Relaxed structures from a DFT study of octafluorocyclobutane adsorbed on amorphous Si3N4 with 4.3 NH2 and 4.3 NH per nm²

They can include metastable forms and reference structures, such as a clean host or a free molecule. Learned potentials proposed many of the starting structures, and made any amorphous part.

A slab (C4F8H28N46Si31), relaxed in r2SCAN+rVV10 with the first 39 atoms held:
117
Lattice="10.7284 0 0 0.5929 10.8538 0 0 0 30" pbc="T T F"
H 2.188 4.547 5
H 5.754 2.33 5.18
H 10.494 4.261 5.169
H 3.997 7.335 5.398
H 6.981 8.052 5.417
H 3.483 2.948 5.589
H 6.258 10.457 5.727
H 5.228 4.859 5.786
Si 1.007 4.577 5.898
H 1.956 8.568 6.009
H 10.335 1.802 6.179
N 3.734 6.919 6.282
Si 5.192 1.868 6.478
N 3.711 2.662 6.536
N 8.811 6.255 6.483
H 2.967 10.382 6.474
N 5.474 0.144 6.553
H 8.732 0.884 6.606
H 11.187 8.916 6.608
N 0.959 6.191 6.706
Si 7.428 7.49 6.714
N 8.138 0.096 6.828
Si 4.791 5.75 6.882
Si 2.231 7.385 6.867
N 10.335 8.554 7.019
N 1.193 3.546 7.276
Si 10.277 6.88 7.401
N 3.258 10.443 7.433
Si 10.619 2.415 7.501
N 6.178 6.616 7.522
Si 6.697 0.455 7.707
N 6.376 2.136 7.84
Si 2.889 3.427 7.774
Si 9.291 9.658 7.783
Si 8.696 4.95 7.914
N 7.897 8.588 7.904
N 9.094 3.269 7.985
N 3.942 4.813 8.137
N 2.371 7.853 8.543
Si 2.257 0.798 8.612
N 0.538 1.139 8.56
Si 3.479 9.263 8.638
Si 7.495 3.03 8.838
N 9.8 5.963 8.788
N 7.273 4.741 8.89
N 3.075 2.262 8.996
N 4.981 8.655 9.044
Si 6.645 8.913 9.039
Si 6.421 6.2 9.216
N 7.102 10.528 9.345
N 9.646 10.527 9.309
Si 3.918 5.093 9.821
N 3.407 10.564 9.809
Si 10.525 0.267 9.898
Si 1.964 7.066 10.108
N 7.03 7.589 10.097
N 5.005 6.283 10.233
N 2.295 5.342 10.277
N 7.783 2.46 10.456
Si 10.029 5.743 10.452
Si 8.427 10.336 10.504
Si 3.656 2.444 10.618
N 4.642 3.786 10.592
Si 4.708 7.934 10.638
N 0.958 9.678 10.611
N 10.521 4.107 10.817
N 11.107 7.051 10.762
N 4.74 1.253 11.221
N 3.033 7.99 11.152
N 10.484 1.355 11.272
Si 9.428 2.77 11.274
N 8.948 8.857 11.348
Si 4.369 10.699 11.254
Si 1.456 4.256 11.389
Si 10.625 8.573 11.421
Si 6.448 1.764 11.541
H 5.08 4.039 11.468
N 8.724 6.024 11.525
N 2.23 2.697 11.585
Si 7.901 7.505 11.551
N 5.263 9.261 11.659
Si 2.132 9.362 11.841
N 7.399 0.391 11.89
Si 1.272 1.399 12.23
H 8.55 5.282 12.197
N 2.945 10.821 12.323
H 5.182 9.06 12.651
H 7.883 10.685 12.722
N 6.186 2.786 12.884
N 8.982 3.22 12.894
N 0.845 8.813 12.876
N 1.539 4.972 12.963
H 1.112 5.887 13.042
N 7.032 7.476 13.052
H 6.806 3.533 13.152
H 5.276 2.831 13.312
F 4.545 5.454 13.288
H 8.47 2.508 13.404
H 9.821 3.415 13.431
H 6.91 8.36 13.525
H 0.95 8.15 13.631
H 1.191 4.367 13.698
H 7.449 6.83 13.709
N 0.784 1.846 13.829
H 10.749 1.284 14.188
F 3.649 7.162 14.342
H 1.545 1.796 14.497
C 4.233 5.963 14.47
F 3.47 3.733 15.055
F 6.441 5.21 15.143
C 3.439 5.016 15.448
C 5.416 6.001 15.509
F 2.197 5.379 15.764
F 5.87 7.208 15.851
C 4.5 5.301 16.569
F 5.019 4.228 17.167
F 4.044 6.165 17.486

A slab (C4F8H28N46Si31), relaxed in r2SCAN+rVV10 with the first 39 atoms held:
117
Lattice="10.7284 0 0 0.5929 10.8538 0 0 0 30" pbc="T T F"
H 2.188 4.547 5
H 5.754 2.33 5.18
H 10.494 4.261 5.169
H 3.997 7.335 5.398
H 6.981 8.052 5.417
H 3.483 2.948 5.589
H 6.258 10.457 5.727
H 5.228 4.859 5.786
Si 1.007 4.577 5.898
H 1.956 8.568 6.009
H 10.335 1.802 6.179
N 3.734 6.919 6.282
Si 5.192 1.868 6.478
N 3.711 2.662 6.536
N 8.811 6.255 6.483
H 2.967 10.382 6.474
N 5.474 0.144 6.553
H 8.732 0.884 6.606
H 11.187 8.916 6.608
N 0.959 6.191 6.706
Si 7.428 7.49 6.714
N 8.138 0.096 6.828
Si 4.791 5.75 6.882
Si 2.231 7.385 6.867
N 10.335 8.554 7.019
N 1.193 3.546 7.276
Si 10.277 6.88 7.401
N 3.258 10.443 7.433
Si 10.619 2.415 7.501
N 6.178 6.616 7.522
Si 6.697 0.455 7.707
N 6.376 2.136 7.84
Si 2.889 3.427 7.774
Si 9.291 9.658 7.783
Si 8.696 4.95 7.914
N 7.897 8.588 7.904
N 9.094 3.269 7.985
N 3.942 4.813 8.137
N 2.371 7.853 8.543
Si 2.26 0.795 8.616
N 0.538 1.137 8.562
Si 3.486 9.261 8.63
Si 7.496 3.029 8.837
N 9.803 5.96 8.786
N 7.274 4.74 8.892
N 3.075 2.262 8.998
N 4.98 8.627 9.004
Si 6.639 8.917 9.04
Si 6.425 6.2 9.215
N 7.102 10.53 9.344
N 9.646 10.517 9.317
Si 3.922 5.098 9.823
N 3.424 10.559 9.808
Si 10.526 0.266 9.899
Si 1.964 7.071 10.104
N 7.044 7.587 10.093
N 5.015 6.285 10.248
N 2.299 5.348 10.28
Si 10.039 5.74 10.446
N 7.786 2.458 10.456
Si 8.424 10.337 10.511
Si 3.656 2.449 10.62
N 4.639 3.791 10.592
Si 4.699 7.945 10.618
N 0.964 9.681 10.615
N 10.527 4.106 10.816
N 11.108 7.054 10.759
N 3.034 7.995 11.145
N 4.74 1.268 11.237
N 10.483 1.355 11.271
Si 9.431 2.771 11.272
Si 4.377 10.706 11.263
Si 1.46 4.26 11.388
Si 10.637 8.575 11.427
N 8.959 8.863 11.379
Si 6.448 1.773 11.542
H 5.088 4.024 11.471
N 8.731 6.02 11.511
Si 7.923 7.506 11.538
N 2.228 2.702 11.584
N 5.266 9.278 11.588
Si 2.144 9.367 11.843
N 7.385 0.389 11.897
Si 1.272 1.403 12.227
H 8.586 5.316 12.228
N 2.943 10.833 12.318
H 5.73 9.108 12.474
H 7.855 10.675 12.723
N 6.19 2.839 12.851
N 8.994 3.203 12.901
N 0.86 8.809 12.88
N 1.532 4.976 12.965
H 1.124 5.902 13.026
N 7.022 7.602 13.024
H 6.875 3.496 13.188
H 6.46 6.779 13.2
H 8.515 2.459 13.398
H 5.333 2.804 13.376
H 9.84 3.394 13.429
F 4.464 5.588 13.353
H 0.975 8.141 13.628
H 1.139 4.383 13.687
N 0.787 1.853 13.829
H 7.606 7.758 13.837
H 10.764 1.278 14.194
H 1.556 1.805 14.488
C 4.087 5.885 14.595
F 3.371 7.013 14.621
F 3.569 3.521 14.857
F 6.379 5.318 15.138
C 3.423 4.726 15.429
C 5.277 5.916 15.628
F 2.161 4.912 15.811
F 5.593 7.109 16.127
C 4.477 4.961 16.573
F 5.132 3.876 16.988
F 3.95 5.61 17.619

A slab (C4F8H28N46Si31), relaxed in r2SCAN+rVV10 with the first 39 atoms held:
117
Lattice="10.7284 0 0 0.5929 10.8538 0 0 0 30" pbc="T T F"
H 2.188 4.547 5
H 5.754 2.33 5.18
H 10.494 4.261 5.169
H 3.997 7.335 5.398
H 6.981 8.052 5.417
H 3.483 2.948 5.589
H 6.258 10.457 5.727
H 5.228 4.859 5.786
Si 1.007 4.577 5.898
H 1.956 8.568 6.009
H 10.335 1.802 6.179
N 3.734 6.919 6.282
Si 5.192 1.868 6.478
N 3.711 2.662 6.536
N 8.811 6.255 6.483
H 2.967 10.382 6.474
N 5.474 0.144 6.553
H 8.732 0.884 6.606
H 11.187 8.916 6.608
N 0.959 6.191 6.706
Si 7.428 7.49 6.714
N 8.138 0.096 6.828
Si 4.791 5.75 6.882
Si 2.231 7.385 6.867
N 10.335 8.554 7.019
N 1.193 3.546 7.276
Si 10.277 6.88 7.401
N 3.258 10.443 7.433
Si 10.619 2.415 7.501
N 6.178 6.616 7.522
Si 6.697 0.455 7.707
N 6.376 2.136 7.84
Si 2.889 3.427 7.774
Si 9.291 9.658 7.783
Si 8.696 4.95 7.914
N 7.897 8.588 7.904
N 9.094 3.269 7.985
N 3.942 4.813 8.137
N 2.371 7.853 8.543
Si 2.263 0.795 8.616
N 0.541 1.138 8.56
Si 3.485 9.261 8.629
Si 7.496 3.03 8.837
N 9.801 5.963 8.786
N 7.275 4.741 8.893
N 3.075 2.263 9
N 4.98 8.626 8.999
Si 6.638 8.917 9.039
Si 6.424 6.2 9.216
N 7.104 10.531 9.342
N 9.648 10.523 9.312
Si 3.923 5.095 9.825
N 3.427 10.56 9.807
Si 10.529 0.266 9.896
Si 1.966 7.069 10.104
N 7.037 7.59 10.098
N 5.013 6.285 10.247
N 2.299 5.346 10.281
Si 10.036 5.742 10.447
N 7.788 2.456 10.455
Si 8.428 10.336 10.505
Si 3.657 2.451 10.623
N 4.644 3.789 10.592
Si 4.701 7.945 10.616
N 0.968 9.68 10.607
N 10.523 4.108 10.814
N 11.111 7.051 10.76
N 3.035 7.996 11.142
N 4.742 1.267 11.239
N 10.488 1.355 11.269
Si 9.436 2.769 11.269
Si 4.378 10.706 11.262
Si 1.456 4.263 11.392
Si 10.64 8.576 11.419
N 8.964 8.862 11.363
Si 6.454 1.766 11.535
H 5.092 4.014 11.475
N 8.733 6.027 11.519
Si 7.923 7.512 11.541
N 2.229 2.709 11.589
N 5.262 9.278 11.588
Si 2.145 9.369 11.839
N 7.389 0.383 11.895
Si 1.275 1.405 12.227
H 8.565 5.317 12.223
N 2.943 10.835 12.314
H 5.771 9.121 12.452
H 7.849 10.66 12.713
N 6.197 2.848 12.836
N 9.007 3.186 12.905
N 0.856 8.816 12.874
N 1.506 4.991 12.966
H 1.033 5.885 13.029
N 7.04 7.655 13.03
H 6.941 3.411 13.219
H 6.392 6.904 13.23
F 4.586 5.47 13.327
H 8.589 2.407 13.405
H 9.853 3.42 13.416
H 5.432 2.66 13.463
H 0.969 8.145 13.618
H 1.185 4.376 13.705
N 0.796 1.849 13.834
H 7.631 7.781 13.842
H 10.78 1.268 14.202
F 3.659 3.778 14.399
H 1.571 1.797 14.486
C 4.184 4.997 14.511
F 2.915 7.114 14.633
F 6.555 5.307 15.13
C 3.346 6.056 15.315
C 5.32 5.094 15.595
F 5.214 7.485 15.885
F 2.342 5.5 16.006
C 4.603 6.339 16.22
F 5.321 4.039 16.42
F 4.398 6.295 17.536

A slab (C4F8H28N46Si31), relaxed in r2SCAN+rVV10 with the first 39 atoms held:
117
Lattice="10.7284 0 0 0.5929 10.8538 0 0 0 30" pbc="T T F"
H 2.188 4.547 5
H 5.754 2.33 5.18
H 10.494 4.261 5.169
H 3.997 7.335 5.398
H 6.981 8.052 5.417
H 3.483 2.948 5.589
H 6.258 10.457 5.727
H 5.228 4.859 5.786
Si 1.007 4.577 5.898
H 1.956 8.568 6.009
H 10.335 1.802 6.179
N 3.734 6.919 6.282
Si 5.192 1.868 6.478
N 3.711 2.662 6.536
N 8.811 6.255 6.483
H 2.967 10.382 6.474
N 5.474 0.144 6.553
H 8.732 0.884 6.606
H 11.187 8.916 6.608
N 0.959 6.191 6.706
Si 7.428 7.49 6.714
N 8.138 0.096 6.828
Si 4.791 5.75 6.882
Si 2.231 7.385 6.867
N 10.335 8.554 7.019
N 1.193 3.546 7.276
Si 10.277 6.88 7.401
N 3.258 10.443 7.433
Si 10.619 2.415 7.501
N 6.178 6.616 7.522
Si 6.697 0.455 7.707
N 6.376 2.136 7.84
Si 2.889 3.427 7.774
Si 9.291 9.658 7.783
Si 8.696 4.95 7.914
N 7.897 8.588 7.904
N 9.094 3.269 7.985
N 3.942 4.813 8.137
N 2.371 7.853 8.543
Si 2.26 0.795 8.616
N 0.538 1.136 8.562
Si 3.486 9.261 8.63
Si 7.496 3.029 8.837
N 9.803 5.96 8.786
N 7.274 4.74 8.892
N 3.075 2.262 8.998
N 4.98 8.627 9.003
Si 6.639 8.917 9.04
Si 6.425 6.2 9.215
N 7.103 10.53 9.344
N 9.646 10.517 9.317
Si 3.922 5.098 9.823
N 3.424 10.559 9.808
Si 10.525 0.266 9.899
Si 1.964 7.071 10.104
N 7.043 7.587 10.094
N 5.015 6.285 10.248
N 2.299 5.348 10.28
Si 10.039 5.74 10.446
N 7.786 2.457 10.456
Si 8.424 10.337 10.511
Si 3.655 2.449 10.62
N 4.639 3.791 10.592
Si 4.699 7.945 10.618
N 0.964 9.681 10.616
N 10.527 4.106 10.815
N 11.109 7.054 10.759
N 3.034 7.995 11.145
N 4.74 1.267 11.237
N 10.483 1.355 11.271
Si 9.431 2.771 11.271
Si 4.377 10.705 11.263
Si 1.459 4.259 11.388
Si 10.637 8.575 11.427
N 8.959 8.863 11.379
Si 6.448 1.772 11.542
H 5.087 4.024 11.471
N 8.732 6.021 11.513
Si 7.923 7.506 11.538
N 2.228 2.702 11.584
N 5.265 9.278 11.588
Si 2.144 9.367 11.844
N 7.385 0.389 11.897
Si 1.272 1.403 12.227
H 8.584 5.315 12.227
N 2.943 10.833 12.318
H 5.732 9.109 12.472
H 7.855 10.675 12.723
N 6.19 2.839 12.85
N 8.994 3.203 12.9
N 0.86 8.808 12.88
N 1.529 4.975 12.965
H 1.12 5.899 13.027
N 7.02 7.602 13.024
H 6.875 3.496 13.187
H 6.446 6.785 13.191
H 8.515 2.459 13.398
H 5.334 2.802 13.377
H 9.84 3.395 13.428
F 4.46 5.587 13.357
H 0.975 8.14 13.628
H 1.137 4.38 13.687
N 0.786 1.852 13.829
H 7.604 7.743 13.839
H 10.762 1.278 14.193
H 1.555 1.803 14.488
C 4.08 5.88 14.598
F 3.359 7.005 14.625
F 3.569 3.514 14.854
F 6.374 5.324 15.143
C 3.419 4.717 15.429
C 5.268 5.915 15.633
F 2.156 4.898 15.811
F 5.577 7.108 16.137
C 4.471 4.952 16.575
F 5.13 3.869 16.986
F 3.94 5.596 17.623
